Relaxed structures: Fm-3m GeTe(100) on Pnnm In4Se3(010)

3 cells of GeTe(100) on 1 of In4Se3(010), with [011] along [001]; the film is strained by −1.9% and −2.8% in the plane and +0.1% along its normal. The learned potential PET-MAD placed the film on the substrate, for up to three pairs of terminations. DFT then relaxed up to 6 Å on each side of the interface, with the rest of the substrate held and the rest of the film rigid, and the same atoms of each slab alone.

The strained slab of Fm-3m GeTe(100) alone (24 Ge and 24 Te atoms), relaxed in r2SCAN+rVV10:
48
Lattice="4.0851 0 0 0 12.3722 0 0 0 34.56" pbc="T T F"
Te 4.073 3.626 6.833
Te 4.074 7.748 6.835
Te 4.074 11.875 6.836
Ge 2.028 1.622 7.097
Ge 2.029 5.743 7.097
Ge 2.029 9.87 7.101
Ge 4.073 3.646 9.667
Ge 4.073 7.771 9.668
Ge 4.074 11.892 9.669
Te 2.034 1.555 9.832
Te 2.032 5.68 9.832
Te 2.033 9.803 9.834
Ge 2.032 1.56 12.818
Te 4.075 3.622 12.818
Ge 2.032 5.684 12.818
Te 4.075 7.746 12.818
Ge 2.032 9.808 12.818
Te 4.075 11.87 12.818
Te 2.032 1.56 15.793
Ge 4.075 3.622 15.793
Te 2.032 5.684 15.793
Ge 4.075 7.746 15.793
Te 2.032 9.808 15.793
Ge 4.075 11.87 15.793
Ge 2.032 1.56 18.769
Te 4.075 3.622 18.769
Ge 2.032 5.684 18.769
Te 4.075 7.746 18.769
Ge 2.032 9.808 18.769
Te 4.075 11.87 18.769
Te 2.032 1.56 21.744
Ge 4.075 3.622 21.744
Te 2.032 5.684 21.744
Ge 4.075 7.746 21.744
Te 2.032 9.808 21.744
Ge 4.075 11.87 21.744
Te 4.077 3.556 24.738
Te 4.077 7.68 24.738
Te 4.077 11.804 24.738
Ge 2.022 1.621 24.866
Ge 2.022 5.745 24.866
Ge 2.022 9.869 24.866
Ge 4.069 3.761 27.517
Ge 4.069 7.885 27.517
Ge 4.069 12.009 27.517
Te 2.032 1.471 27.73
Te 2.032 5.595 27.73
Te 2.032 9.719 27.73
